Crystal record: Ca3BBiO3 (P63/mmc)

Ca3BBiO3 was modelled from Ca3BSbO3 (P63/mmc; itself a constructed crystal) by replacing Sb by Bi.

Method
r2SCAN: meta-GGA DFT (our DFT code), gave the structure
PBEsol: plane-wave DFT (our DFT code), relaxed for itself
MACE-MPA-0+D3(BJ): machine-learned potential, relaxed for itself
RS-DDH: dielectric-dependent hybrid DFT (VASP), at the r2SCAN geometry

Computing times, on virtual CPUs of a shared AMD EPYC server
Method | k-points | One run
r2SCAN (our DFT code) | 6×6×2 | 46 s on 1 CPU
PBEsol (our DFT code) | 6×6×2 | 24 s on 1 CPU
SCAN+rVV10 (VASP) | 6×6×2 | not given
r2SCAN+D4 (our DFT code) | 6×6×2 | 23 s on 1 CPU
HSE06 (our DFT code) | 3×3×1 | 39 s on 1 CPU
RS-DDH (VASP) | 3×3×1 | not given
MACE-MPA-0+D3(BJ) | n/a | under 1 s on 1 CPU
One run is the wall time to compute the 16-atom cell from scratch, at fixed geometry with those k-points, plus any analysis of its bands, orbitals and charges, which differs between methods. One run of RS-DDH (VASP) leaves out the run for its permittivity.

Spin-orbit coupling is left out of the properties listed below, though the crystal holds Bi. RS-DDH is a range-separated dielectric-dependent hybrid on PBE, with a quarter of exact exchange within the Thomas-Fermi range and a share 1/ε∞ beyond it. By the cell's electronic permittivity in r2SCAN, 1/ε∞ is 18.5%.

Properties
Property | Method and value
Band gap (eV) | r2SCAN gives 2.42, PBEsol gives 1.92, RS-DDH gives 2.90
Formation energy (eV/atom) | r2SCAN gives −2.547, PBEsol gives −2.373, MACE-MPA-0+D3(BJ) gives −2.436
Volume per atom (Å³) | r2SCAN gives 18.60, PBEsol gives 18.27, MACE-MPA-0+D3(BJ) gives 18.13
Mean static permittivity | r2SCAN gives 13.0, PBEsol gives 14.5
Bulk modulus (GPa) | PBEsol gives 63, MACE-MPA-0+D3(BJ) gives 55
Harmonic-mean electron mass (m_e) | r2SCAN gives 0.686, PBEsol gives 0.195
Harmonic-mean hole mass (m_e) | r2SCAN gives 0.54, PBEsol gives 0.46
Mean electronic permittivity | r2SCAN gives 5.40, PBEsol gives 6.08

In r2SCAN the valence edge is mainly Bi p.

Stability
At 0 K, r2SCAN finds no imaginary vibration at the zone centre.

Structure
The crystal is hexagonal, P63/mmc (No. 194), with a = 5.150 Å, c = 12.957 Å. Its sites are B 2c (1/3, 2/3, 1/4); O 6h (0.0249, 0.5124, 1/4); Ca 2b (0, 0, 1/4), 4f (2/3, 1/3, 0.1156); Bi 2a (0, 0, 0).